Relaxed structures: Fm-3m SrO(100) on P42/nmc HfO2(101)

5 cells of SrO(100) on 3 of HfO2(101), with [011] along [010]; the film is strained by +3.2% and −2.1% in the plane and −0.2% along its normal. The learned potential PET-MAD placed the film on the substrate, for up to three pairs of terminations. DFT then relaxed up to 6 Å on each side of the interface, with the rest of the substrate held and the rest of the film rigid, and the same atoms of each slab alone.

The interface (42 Hf, 119 O and 35 Sr atoms), relaxed in r2SCAN+rVV10:
196
Lattice="3.5642 0 0 0 18.7949 0 0 0 50.4" pbc="T T F"
O 1.766 5.683 6.543
O 1.766 11.947 6.543
O 1.766 18.212 6.543
O 0 2.238 6.747
O 0 8.503 6.747
O 0 14.768 6.747
Hf 1.776 1.302 7.378
Hf 1.776 7.567 7.378
Hf 1.776 13.832 7.378
Hf 0.012 4.524 7.474
Hf 0.012 10.789 7.474
Hf 0.012 17.054 7.474
O 1.786 3.644 8.059
O 1.786 9.909 8.059
O 1.786 16.174 8.059
O 3.558 0.114 8.303
O 3.558 6.379 8.303
O 3.558 12.644 8.303
O 1.778 1.509 9.445
O 1.778 7.774 9.445
O 1.778 14.039 9.445
O 0.002 4.261 9.708
O 0.002 10.526 9.708
O 0.002 16.791 9.708
Hf 0.001 0.277 10.348
Hf 1.781 3.38 10.303
Hf 0.001 6.542 10.348
Hf 1.781 9.645 10.303
Hf 0.001 12.807 10.348
Hf 1.781 15.91 10.303
O 1.782 5.679 10.931
O 1.782 11.944 10.931
O 1.782 18.209 10.931
O 0 2.149 11.198
O 0 8.414 11.198
O 0 14.679 11.198
O 1.782 3.565 12.388
O 1.782 9.83 12.388
O 1.782 16.095 12.388
O 0 0.022 12.672
O 0 6.287 12.672
O 0 12.552 12.672
Hf 0 2.3 13.263
Hf 1.782 5.433 13.263
Hf 0 8.565 13.263
Hf 1.782 11.698 13.263
Hf 0 14.83 13.263
Hf 1.782 17.963 13.263
O 1.782 1.446 13.853
O 1.782 7.711 13.853
O 1.782 13.976 13.853
O 0 4.168 14.137
O 0 10.433 14.137
O 0 16.698 14.137
O 1.782 5.593 15.319
O 1.782 11.858 15.319
O 1.782 18.123 15.319
O 0 2.05 15.603
O 0 8.315 15.603
O 0 14.579 15.603
Hf 1.782 1.196 16.194
Hf 0 4.328 16.194
Hf 1.782 7.461 16.194
Hf 0 10.593 16.194
Hf 1.782 13.726 16.194
Hf 0 16.858 16.194
O 1.782 3.474 16.785
O 1.782 9.739 16.785
O 1.782 16.004 16.785
O 0 6.196 17.069
O 0 12.461 17.069
O 0 18.726 17.069
O 1.782 1.356 18.25
O 1.782 7.621 18.25
O 1.782 13.886 18.25
O 0 4.077 18.534
O 0 10.342 18.534
O 0 16.607 18.534
Hf 0 0.091 19.125
Hf 1.782 3.223 19.125
Hf 0 6.356 19.125
Hf 1.782 9.488 19.125
Hf 0 12.621 19.125
Hf 1.782 15.753 19.125
O 1.782 5.502 19.716
O 1.782 11.767 19.716
O 1.782 18.032 19.716
O 0 1.959 20
O 0 8.224 20
O 0 14.489 20
O 1.8 3.365 21.176
O 1.776 9.691 21.215
O 1.822 15.901 21.197
O 3.532 6.094 21.422
O 0.014 12.393 21.524
O 3.559 18.571 21.547
Hf 1.745 5.256 21.992
Hf 3.477 8.467 22.03
Hf 0.03 14.566 22.039
Hf 3.547 2.138 22.08
Hf 1.762 17.716 22.113
Hf 1.791 11.597 22.261
O 1.695 7.514 22.604
O 1.764 1.298 22.714
O 1.815 13.78 22.703
O 0.05 4.006 22.908
O 3.555 10.312 22.962
O 0.11 16.334 23.117
O 1.864 5.379 24.045
O 1.931 17.991 24.111
O 3.441 8.115 24.218
O 1.791 11.617 24.329
O 3.557 1.965 24.395
Hf 1.611 7.266 24.799
Hf 1.745 1.042 24.945
Hf 3.546 4.231 24.952
Hf 3.384 10.244 25.026
Hf 0.076 16.723 25.14
O 0.176 14.219 25.27
O 1.763 3.379 25.716
O 1.633 9.26 25.68
O 0.171 6.127 25.842
Hf 2.045 13.289 25.827
O 1.867 16.12 25.928
O 0.209 18.696 25.923
O 3.464 11.687 26.342
O 2.022 13.448 27.753
Sr 1.136 10.842 28.343
Sr 0.634 15.327 28.401
Sr 0.695 0.009 28.487
Sr 0.836 3.641 28.481
Sr 0.772 7.201 28.454
O 2.512 1.803 28.577
O 2.877 9.219 28.591
O 2.573 5.474 28.677
O 2.459 16.966 28.709
O 0.832 11.253 30.899
Sr 2.651 9.237 31.026
Sr 2.561 13.086 31.022
O 0.756 14.888 30.962
Sr 2.556 1.796 31.066
O 0.794 3.646 31.067
Sr 2.584 5.503 31.086
O 0.832 7.422 31.053
Sr 2.518 16.893 31.09
O 0.748 18.713 31.103
O 2.575 1.786 33.613
Sr 0.793 3.665 33.613
O 2.575 5.545 33.613
Sr 0.793 7.424 33.613
O 2.575 9.304 33.613
Sr 0.793 11.183 33.613
O 2.575 13.063 33.613
Sr 0.793 14.942 33.613
O 2.575 16.822 33.613
Sr 0.793 18.701 33.613
Sr 2.575 1.786 36.183
O 0.793 3.665 36.183
Sr 2.575 5.545 36.183
O 0.793 7.424 36.183
Sr 2.575 9.304 36.183
O 0.793 11.183 36.183
Sr 2.575 13.063 36.183
O 0.793 14.942 36.183
Sr 2.575 16.822 36.183
O 0.793 18.701 36.183
O 2.575 1.786 38.754
Sr 0.793 3.665 38.754
O 2.575 5.545 38.754
Sr 0.793 7.424 38.754
O 2.575 9.304 38.754
Sr 0.793 11.183 38.754
O 2.575 13.063 38.754
Sr 0.793 14.942 38.754
O 2.575 16.822 38.754
Sr 0.793 18.701 38.754
Sr 2.576 1.787 41.324
O 0.79 3.665 41.325
Sr 2.576 5.546 41.324
O 0.79 7.424 41.325
Sr 2.576 9.305 41.324
O 0.79 11.183 41.325
Sr 2.576 13.064 41.324
O 0.79 14.942 41.325
Sr 2.576 16.823 41.324
O 0.79 18.701 41.325
O 2.572 1.78 43.794
O 2.572 5.539 43.794
O 2.572 9.298 43.794
O 2.572 13.057 43.794
O 2.572 16.816 43.794
Sr 0.791 3.665 43.862
Sr 0.791 7.424 43.862
Sr 0.791 11.183 43.862
Sr 0.791 14.942 43.862
Sr 0.791 18.701 43.862

The strained slab of Fm-3m SrO(100) alone (35 O and 35 Sr atoms), relaxed in r2SCAN+rVV10:
70
Lattice="3.5642 0 0 0 18.7949 0 0 0 28.8" pbc="T T F"
Sr 0.791 3.652 6.736
Sr 0.791 7.411 6.736
Sr 0.791 11.17 6.736
Sr 0.791 14.929 6.736
Sr 0.791 18.688 6.736
O 2.572 1.77 6.793
O 2.572 5.529 6.793
O 2.572 9.288 6.793
O 2.572 13.047 6.793
O 2.572 16.806 6.793
O 0.791 3.652 9.244
O 0.791 7.411 9.244
O 0.791 11.17 9.244
O 0.791 14.929 9.244
O 0.791 18.688 9.244
Sr 2.573 1.772 9.269
Sr 2.573 5.531 9.269
Sr 2.573 9.29 9.269
Sr 2.573 13.049 9.269
Sr 2.573 16.808 9.269
O 2.574 1.773 11.83
Sr 0.791 3.652 11.83
O 2.574 5.532 11.83
Sr 0.791 7.411 11.83
O 2.574 9.291 11.83
Sr 0.791 11.17 11.83
O 2.574 13.05 11.83
Sr 0.791 14.929 11.83
O 2.574 16.808 11.83
Sr 0.791 18.688 11.83
Sr 2.574 1.773 14.4
O 0.791 3.652 14.4
Sr 2.574 5.532 14.4
O 0.791 7.411 14.4
Sr 2.574 9.291 14.4
O 0.791 11.17 14.4
Sr 2.574 13.05 14.4
O 0.791 14.929 14.4
Sr 2.574 16.808 14.4
O 0.791 18.688 14.4
O 2.574 1.773 16.971
Sr 0.791 3.652 16.971
O 2.574 5.532 16.971
Sr 0.791 7.411 16.971
O 2.574 9.291 16.971
Sr 0.791 11.17 16.971
O 2.574 13.05 16.971
Sr 0.791 14.929 16.971
O 2.574 16.808 16.971
Sr 0.791 18.688 16.971
Sr 2.575 1.774 19.541
O 0.789 3.652 19.542
Sr 2.575 5.533 19.541
O 0.789 7.411 19.542
Sr 2.575 9.292 19.541
O 0.789 11.17 19.542
Sr 2.575 13.051 19.541
O 0.789 14.929 19.542
Sr 2.575 16.81 19.541
O 0.789 18.688 19.542
O 2.571 1.767 22.011
O 2.571 5.526 22.011
O 2.571 9.285 22.011
O 2.571 13.044 22.011
O 2.571 16.803 22.011
Sr 0.79 3.652 22.079
Sr 0.79 7.411 22.079
Sr 0.79 11.17 22.079
Sr 0.79 14.929 22.079
Sr 0.79 18.688 22.079
